Relaxed structures: Pm-3m FeCo(110) on P31c Si3N4(10-10)

4 cells of FeCo(110) on 1 of Si3N4(10-10), with [001] along [0001]; the film is strained by −0.8% and −3.2% in the plane and +2.2% along its normal. The learned potential PET-MAD placed the film on the substrate, for up to three pairs of terminations. DFT then relaxed up to 6 Å on each side of the interface, with the rest of the substrate held and the rest of the film rigid, and the same atoms of each slab alone.

The interface (24 Co, 24 Fe, 48 N and 36 Si atoms), relaxed in r2SCAN+rVV10:
132
Lattice="5.6136 0 0 0 7.7442 0 0 0 44.8" pbc="T T F"
N 0.843 6.242 6.551
N 1.518 1.291 6.734
N 2.784 3.973 7.131
Si 0.678 0.008 7.242
Si 1.839 5.329 7.433
Si 1.753 2.566 7.743
Si 4.159 3.574 8.401
N 0.137 2.799 8.638
N 5.445 0 8.784
N 3.015 2.407 8.94
N 1.544 5.553 9.107
N 4.273 5.07 9.306
Si 5.596 6.179 9.561
Si 5.58 1.431 9.829
Si 2.796 5.232 10.224
Si 2.785 2.238 10.59
N 1.443 1.181 10.803
N 4.348 1.651 11.09
N 2.494 3.848 11.194
N 0.181 6.541 11.248
N 2.994 6.516 11.343
Si 1.587 7.454 11.705
Si 4.447 6.429 12.29
Si 4.447 1.629 12.834
Si 2.806 4.094 12.862
N 4.337 4.9 13.107
N 1.644 0 13.412
N 4.45 0 13.412
N 0.218 2.452 13.433
N 3.025 2.452 13.391
N 1.53 4.9 13.717
Si 1.64 1.629 13.99
Si 5.612 4.094 13.961
Si 1.64 6.429 14.533
Si 4.447 7.431 15.111
N 0.218 6.5 15.525
N 3.025 6.536 15.546
N 5.298 3.872 15.647
N 1.53 1.687 15.723
N 4.337 1.158 16.028
Si 5.612 2.301 16.298
Si 5.612 5.221 16.682
Si 2.806 1.349 16.848
Si 2.806 6.173 17.232
N 1.53 5.03 17.502
N 4.337 5.559 17.808
N 2.491 0 17.883
N 3.025 2.628 18.006
N 0.218 2.664 17.985
Si 1.64 3.558 18.419
Si 4.447 2.557 18.997
Si 4.447 5.501 19.54
Si 2.806 0.222 19.569
N 4.337 1.028 19.813
N 1.644 3.872 20.118
N 4.45 3.872 20.118
N 0.218 6.324 20.139
N 3.025 6.324 20.098
N 1.53 1.028 20.424
Si 5.612 0.222 20.668
Si 1.64 5.501 20.697
Si 1.644 2.558 21.227
Si 4.45 3.555 21.827
N 0.235 2.628 22.221
N 3.023 2.652 22.244
N 5.304 0.003 22.366
N 1.521 5.561 22.42
N 4.324 5.018 22.765
Si 0.002 6.172 23.022
Si 0.038 1.355 23.386
Si 2.78 5.248 23.564
Si 2.78 2.293 23.922
N 1.526 1.145 24.286
N 4.378 1.835 24.46
N 2.363 3.866 24.553
N 0.23 6.49 24.707
N 3.014 6.518 24.702
Si 1.624 7.397 25.322
Si 4.434 6.444 25.677
Si 4.481 1.762 26.164
Si 2.188 3.909 26.251
N 4.458 0.119 26.666
N 2.98 2.417 26.749
N 4.414 5.176 26.817
Fe 2.949 0.735 28.023
Fe 0.256 4.637 27.961
Fe 0.24 0.784 28.053
Fe 3.043 4.76 28.114
Co 1.615 6.609 28.087
Co 1.61 2.713 28.217
Co 4.428 2.748 28.258
Co 4.481 6.621 28.272
Co 1.627 0.794 30.128
Co 4.432 0.797 30.137
Co 1.619 4.662 30.142
Fe 0.25 6.597 30.138
Fe 3.021 6.596 30.121
Fe 0.226 2.728 30.164
Fe 3.027 2.736 30.183
Co 4.458 4.664 30.162
Fe 0.224 0.789 32.157
Fe 3.031 0.791 32.154
Co 1.626 2.726 32.174
Co 4.436 2.728 32.171
Fe 0.226 4.668 32.163
Fe 3.029 4.669 32.156
Co 1.632 6.602 32.17
Co 4.434 6.601 32.155
Co 1.629 0.793 34.179
Co 4.435 0.793 34.179
Fe 0.225 2.729 34.179
Fe 3.032 2.729 34.179
Co 1.629 4.665 34.179
Co 4.435 4.665 34.179
Fe 0.225 6.601 34.179
Fe 3.032 6.601 34.179
Fe 0.225 0.793 36.222
Fe 3.032 0.793 36.222
Co 1.629 2.729 36.222
Co 4.435 2.729 36.222
Fe 0.225 4.665 36.222
Fe 3.032 4.665 36.222
Co 1.629 6.601 36.222
Co 4.435 6.601 36.222
Co 1.629 0.793 38.265
Co 4.435 0.793 38.265
Fe 0.225 2.729 38.265
Fe 3.032 2.729 38.265
Co 1.629 4.665 38.265
Co 4.435 4.665 38.265
Fe 0.225 6.601 38.265
Fe 3.032 6.601 38.265

The strained slab of Pm-3m FeCo(110) alone (24 Co and 24 Fe atoms), relaxed in r2SCAN+rVV10:
48
Lattice="5.6136 0 0 0 7.7442 0 0 0 24" pbc="T T F"
Fe 0.214 0.787 6.934
Fe 3.021 0.787 6.934
Fe 0.214 4.659 6.934
Fe 3.021 4.659 6.934
Co 1.618 2.723 7.07
Co 4.425 2.723 7.07
Co 1.618 6.595 7.07
Co 4.425 6.595 7.07
Co 1.618 0.787 8.994
Co 4.425 0.787 8.994
Fe 0.214 2.723 8.975
Fe 3.021 2.723 8.975
Co 1.618 4.659 8.994
Co 4.425 4.659 8.994
Fe 0.214 6.595 8.975
Fe 3.021 6.595 8.975
Fe 0.214 0.786 11.007
Fe 3.021 0.786 11.007
Co 1.618 2.723 11.011
Co 4.425 2.723 11.011
Fe 0.214 4.659 11.007
Fe 3.021 4.659 11.007
Co 1.618 6.595 11.011
Co 4.425 6.595 11.011
Co 1.618 0.786 13.021
Co 4.425 0.786 13.021
Fe 0.214 2.723 13.021
Fe 3.021 2.723 13.021
Co 1.618 4.659 13.021
Co 4.425 4.659 13.021
Fe 0.214 6.595 13.021
Fe 3.021 6.595 13.021
Fe 0.214 0.786 15.064
Fe 3.021 0.786 15.064
Co 1.618 2.723 15.064
Co 4.425 2.723 15.064
Fe 0.214 4.659 15.064
Fe 3.021 4.659 15.064
Co 1.618 6.595 15.064
Co 4.425 6.595 15.064
Co 1.618 0.786 17.107
Co 4.425 0.786 17.107
Fe 0.214 2.723 17.107
Fe 3.021 2.723 17.107
Co 1.618 4.659 17.107
Co 4.425 4.659 17.107
Fe 0.214 6.595 17.107
Fe 3.021 6.595 17.107
